Relaxed structures from a DFT study of these cases:
- the reaction Hf(OCH3)2* + Cl* + CH3OH(g) → Hf(OCH3)3* + HCl(g) at a top Hf atom (originally bonded to 4 O and 3 Cl) on chlorinated monoclinic HfO2(-111), with 9.2 Cl per nm²
- the reaction Hf(OCH3)3* + Cl* → Hf vacancy + HfCl(OCH3)3(g) at a top Hf atom (originally bonded to 4 O and 3 Cl) on chlorinated monoclinic HfO2(-111), with 9.2 Cl per nm²
- the reaction Hf* + 4 Cl* → Hf vacancy + HfCl4(g) at a top Hf atom (originally bonded to 4 O and 3 Cl) on chlorinated monoclinic HfO2(-111), with 9.2 Cl per nm²
- the reaction Hf* + 4 Cl* + 3 CH3OH(g) → Hf vacancy + HfCl(OCH3)3(g) + 3 HCl(g) at a top Hf atom (originally bonded to 4 O and 3 Cl) on chlorinated monoclinic HfO2(-111), with 9.2 Cl per nm²
- a top Hf atom (originally bonded to 4 O and 3 Cl) carrying 2 OCH3 (the surface has 2 Cl fewer) on chlorinated monoclinic HfO2(-111), with 9.2 Cl per nm²
- a top Hf atom (originally bonded to 4 O and 3 Cl) carrying 3 OCH3 (the surface has 3 Cl fewer) on chlorinated monoclinic HfO2(-111), with 9.2 Cl per nm²

They can include metastable forms and reference structures, such as a clean host or a free molecule. Learned potentials proposed many of the starting structures, and made any amorphous part.

A slab (3 C, 21 Cl, 9 H, 36 Hf and 63 O atoms), relaxed in r2SCAN+rVV10 with the first 42 atoms held:
132
Lattice="11.8704 0 0 -4.9449 11.0328 0 0 0 30" pbc="T T F"
Cl 4.511 2.11 6
Cl -1.092 5.788 6.001
Cl 5.171 9.465 6
Cl -0.351 2.509 6.469
Cl 5.913 6.187 6.468
Cl 0.31 9.863 6.469
Cl 7.944 3.608 6.684
Cl 2.34 7.286 6.684
Cl -3.265 10.963 6.684
Cl 7.888 0.628 6.99
Cl 2.283 4.305 6.99
Cl -3.322 7.982 6.99
O 10.39 0.469 8.192
Hf 9.594 2.335 8.177
O 4.785 4.146 8.191
Hf 3.989 6.012 8.177
O -0.821 7.824 8.192
Hf -1.616 9.69 8.177
Hf 3.752 2.41 8.281
Hf -1.853 6.087 8.281
Hf 4.413 9.765 8.281
O 4.139 0.48 8.472
O -1.466 4.158 8.473
O 4.799 7.835 8.473
Hf 6.124 0.074 8.667
Hf 0.519 3.752 8.666
Hf 6.784 7.429 8.666
O 1.78 2.051 8.759
O 8.045 5.729 8.76
O 2.44 9.406 8.759
Hf 0.452 0.42 8.874
Hf 6.717 4.098 8.874
Hf 1.112 7.775 8.874
O 5.896 2.092 9.122
O 0.29 5.77 9.121
O 6.556 9.447 9.121
O -0.585 2.196 9.509
O 5.681 5.873 9.509
O 0.076 9.551 9.509
O 8.383 2.891 9.671
O 2.777 6.569 9.671
O -2.828 10.246 9.671
O 3.766 2.922 10.349
O -1.881 6.581 10.422
O 4.452 10.285 10.382
O 6.621 0.193 10.732
O 0.987 3.858 10.725
O 7.289 7.541 10.762
O 0.236 0.273 10.998
O 6.501 3.99 10.962
O 0.879 7.642 10.995
Hf 5.465 2.011 11.233
Hf -0.19 5.703 11.27
Hf 6.113 9.373 11.276
O 4.852 7.762 11.415
O 4.214 0.407 11.499
O -1.409 4.086 11.548
Hf -0.272 2.292 11.642
Hf 5.973 5.973 11.569
Hf 0.402 9.644 11.644
Hf 8.514 3.485 11.724
Hf 2.913 7.191 11.713
Hf -2.672 10.812 11.686
O 4.054 5.38 11.837
O -1.553 9.032 11.812
Hf 8.39 0.098 11.934
O 9.672 1.699 11.862
Hf 2.783 3.774 11.901
Hf -2.796 7.427 12.037
O 2.475 9.203 12.25
O 1.79 1.824 12.272
O 7.24 1.987 12.445
O 7.944 5.505 12.408
O 1.566 5.563 12.467
O -3.957 9.255 12.576
O 4.507 2.914 12.768
O -1.094 6.558 12.927
O 5.167 10.18 12.881
O 0.491 9.973 13.636
O -0.175 2.665 13.673
O 3.001 7.223 13.76
O -2.309 10.962 13.793
O 8.875 3.576 13.929
O 8.01 0.064 13.999
O 2.533 3.729 14.025
Cl 5.784 6.74 14.001
O -3.201 7.32 14.228
Hf 1.538 1.663 14.4
Hf 1.896 5.677 14.541
Hf 2.253 9.018 14.463
O 0.25 0.083 14.574
O 5.63 1.389 14.634
O 6.457 3.87 14.586
Hf 7.828 5.36 14.574
Hf 7.586 1.975 14.683
Hf 4.542 3.152 14.726
Hf -3.439 9.377 14.697
Hf 5.099 10.646 14.835
O 0.07 5.061 15.014
Hf -1.058 6.948 14.998
O -1.459 8.937 14.998
O 0.927 7.461 15.1
Hf -0.631 10.899 15.102
Hf -1.294 3.438 15.228
O 9.618 1.53 15.322
O 3.339 1.716 15.425
O 3.865 9.269 15.516
O -2.279 5.282 15.636
Cl 3.684 5.132 16.273
Cl 6.56 8.945 16.27
Cl 0.688 2.541 16.596
Cl 1.138 10.086 16.645
Cl -2.591 10.582 16.892
Cl 7.011 2.271 17.045
Cl 7.176 5.805 16.983
O -1.454 7.112 17.118
O 9.816 3.41 17.231
H 9.744 1.429 17.8
Hf -2.202 5.356 17.899
H -1.009 8.961 17.926
H 0.248 7.712 18.145
C -0.822 7.914 18.136
C 9.917 2.405 18.252
H -0.965 2.443 18.707
O -0.501 5.084 18.683
H 9.149 2.582 19.005
H -1.248 7.67 19.113
H 1.371 5.741 19.21
H 1.128 3.987 19.272
C 0.654 4.953 19.46
Cl 8.557 5.57 19.984
H 0.402 5.028 20.522

A molecule (3 C, 1 Cl, 9 H, 1 Hf and 3 O atoms), relaxed in r2SCAN+rVV10:
17
pbc="F F F"
Hf 0.538 -0.149 0.736
Cl 1.914 -0.521 2.627
O -1.285 -0.313 1.239
C -2.659 -0.396 1.472
H -3.129 -1.076 0.756
H -2.846 -0.77 2.482
H -3.124 0.589 1.375
O 0.855 1.596 0.059
C 0.989 2.854 -0.531
H 1.79 3.414 -0.04
H 1.233 2.755 -1.592
H 0.059 3.422 -0.438
O 0.945 -1.433 -0.602
C 1.139 -2.313 -1.669
H 0.201 -2.811 -1.93
H 1.505 -1.775 -2.548
H 1.874 -3.075 -1.397
